Relaxed surfaces of InGa2Sb3 (Cc)

Miller indices refer to the conventional cell with roughly a = 7.8 Å, b = 13.5 Å, c = 7.8 Å, beta = 109.4°. A slab's termination, or an adsorbate's site, needn't be the most stable one. Unless it was free, the lattice is the bulk crystal's, which may come from another functional.

A (010) slab with C added as an adsorbate (1 C, 8 Ga, 4 In and 12 Sb atoms), relaxed in RPBE with the first 16 atoms held:
25
Lattice="7.8578 0 0 -2.6016 7.4229 0 0 0 25.7503" pbc="T T F"
Sb -0.029 2.956 5.679
Sb 2.446 6.475 5.739
In 7.569 0.21 6.483
Ga 2.345 3.901 6.508
Sb 4.091 2.674 8.142
Ga -1.184 3.636 8.063
Ga 1.438 7.333 8.132
Sb -1.142 6.375 8.378
Sb 0.006 2.659 10.336
Sb 2.718 6.55 10.446
In 2.701 3.653 10.504
Ga -2.521 7.368 10.547
In -1.228 3.653 12.746
Ga 1.408 7.368 12.703
Sb -1.211 6.55 12.805
Sb 3.935 2.659 12.914
Sb 2.84 6.258 14.854
Sb 0.105 2.696 15.084
Ga -2.502 7.417 15.075
Ga 2.832 3.494 15.308
In 3.893 0.334 16.709
C -1.129 3.236 16.762
Ga -1.022 5.047 17.233
Sb 4.689 2.948 17.421
Sb 1.175 0.074 17.68

A (010) slab with C added as an adsorbate (1 C, 8 Ga, 4 In and 12 Sb atoms), relaxed in RPBE with the first 16 atoms held:
25
Lattice="7.8578 0 0 -2.6016 7.4229 0 0 0 25.7503" pbc="T T F"
Sb -0.029 2.956 5.679
Sb 2.446 6.475 5.739
In 7.569 0.21 6.483
Ga 2.345 3.901 6.508
Sb 4.091 2.674 8.142
Ga -1.184 3.636 8.063
Ga 1.438 7.333 8.132
Sb -1.142 6.375 8.378
Sb 0.006 2.659 10.336
Sb 2.718 6.55 10.446
In 2.701 3.653 10.504
Ga -2.521 7.368 10.547
In -1.228 3.653 12.746
Ga 1.408 7.368 12.703
Sb -1.211 6.55 12.805
Sb 3.935 2.659 12.914
Sb 2.815 6.422 14.877
Sb 0.074 2.61 15.14
Ga 2.623 3.686 15.155
Ga -2.371 7.255 15.179
In 3.527 0.465 16.471
C -1.053 6.84 16.614
Ga 6.203 3.532 17.035
Sb 3.668 3.039 17.611
Sb -0.45 5.641 18.168

A (010) slab with C added as an adsorbate (1 C, 8 Ga, 4 In and 12 Sb atoms), relaxed in RPBE with the first 16 atoms held:
25
Lattice="7.8578 0 0 -2.6016 7.4229 0 0 0 25.7503" pbc="T T F"
Sb -0.029 2.956 5.679
Sb 2.446 6.475 5.739
In 7.569 0.21 6.483
Ga 2.345 3.901 6.508
Sb 4.091 2.674 8.142
Ga -1.184 3.636 8.063
Ga 1.438 7.333 8.132
Sb -1.142 6.375 8.378
Sb 0.006 2.659 10.336
Sb 2.718 6.55 10.446
In 2.701 3.653 10.504
Ga -2.521 7.368 10.547
In -1.228 3.653 12.746
Ga 1.408 7.368 12.703
Sb -1.211 6.55 12.805
Sb 3.935 2.659 12.914
Ga 0.029 0.103 14.887
Ga 2.338 3.355 15.162
Sb 2.374 6.068 15.158
Sb -0.314 2.744 15.26
C 4.509 5.962 15.781
Ga 5.358 4.207 16.506
In 2.96 0.114 16.72
Sb 3.37 2.813 17.617
Sb -2.289 6.626 17.759

A (010) slab with C added as an adsorbate (1 C, 8 Ga, 4 In and 12 Sb atoms), relaxed in RPBE with the first 16 atoms held:
25
Lattice="7.8578 0 0 -2.6016 7.4229 0 0 0 25.7503" pbc="T T F"
Sb -0.029 2.956 5.679
Sb 2.446 6.475 5.739
In 7.569 0.21 6.483
Ga 2.345 3.901 6.508
Sb 4.091 2.674 8.142
Ga -1.184 3.636 8.063
Ga 1.438 7.333 8.132
Sb -1.142 6.375 8.378
Sb 0.006 2.659 10.336
Sb 2.718 6.55 10.446
In 2.701 3.653 10.504
Ga -2.521 7.368 10.547
In -1.228 3.653 12.746
Ga 1.408 7.368 12.703
Sb -1.211 6.55 12.805
Sb 3.935 2.659 12.914
Ga 7.783 0.003 14.842
Sb 2.597 6.684 14.998
Ga 2.859 3.974 15.183
Sb 0.278 3.148 15.427
C 1.037 1.137 15.973
In 3.266 0.811 16.696
Ga 6.163 4.593 16.77
Sb 3.899 3.439 17.639
Sb -1.803 7.2 17.822

A (010) slab with C added as an adsorbate (1 C, 8 Ga, 4 In and 12 Sb atoms, net moment 0.6 μB), relaxed in RPBE with the first 16 atoms held:
25
Lattice="7.8578 0 0 -2.6016 7.4229 0 0 0 25.7503" pbc="T T F"
Sb -0.029 2.956 5.679
Sb 2.446 6.475 5.739
In 7.569 0.21 6.483
Ga 2.345 3.901 6.508
Sb 4.091 2.674 8.142
Ga -1.184 3.636 8.063
Ga 1.438 7.333 8.132
Sb -1.142 6.375 8.378
Sb 0.006 2.659 10.336
Sb 2.718 6.55 10.446
In 2.701 3.653 10.504
Ga -2.521 7.368 10.547
In -1.228 3.653 12.746
Ga 1.408 7.368 12.703
Sb -1.211 6.55 12.805
Sb 3.935 2.659 12.914
Ga 0.126 0.215 14.876
Sb -0.017 2.826 15.206
Ga 2.648 3.486 15.222
Sb 2.238 6.156 15.17
C 4.172 6.546 15.896
In 2.593 0.08 16.616
Ga 5.846 3.574 16.955
Sb 3.456 2.651 17.666
Sb 5.267 6.163 17.678

A (010) slab (8 Ga, 4 In and 12 Sb atoms), relaxed in RPBE with the first 16 atoms held:
24
Lattice="7.8578 0 0 -2.6016 7.4229 0 0 0 25.7503" pbc="T T F"
Sb -0.029 2.956 5.679
Sb 2.446 6.475 5.739
In 7.569 0.21 6.483
Ga 2.345 3.901 6.508
Sb 4.091 2.674 8.142
Ga -1.184 3.636 8.063
Ga 1.438 7.333 8.132
Sb -1.142 6.375 8.378
Sb 0.006 2.659 10.336
Sb 2.718 6.55 10.446
In 2.701 3.653 10.504
Ga -2.521 7.368 10.547
In -1.228 3.653 12.746
Ga 1.408 7.368 12.703
Sb -1.211 6.55 12.805
Sb 3.935 2.659 12.914
Sb 2.79 6.373 14.872
Sb 0.163 2.671 15.109
Ga -2.494 7.334 15.114
Ga 2.741 3.637 15.185
Ga 6.274 3.905 16.734
In 3.643 0.21 16.76
Sb -1.48 6.477 17.503
Sb 3.905 2.951 17.565
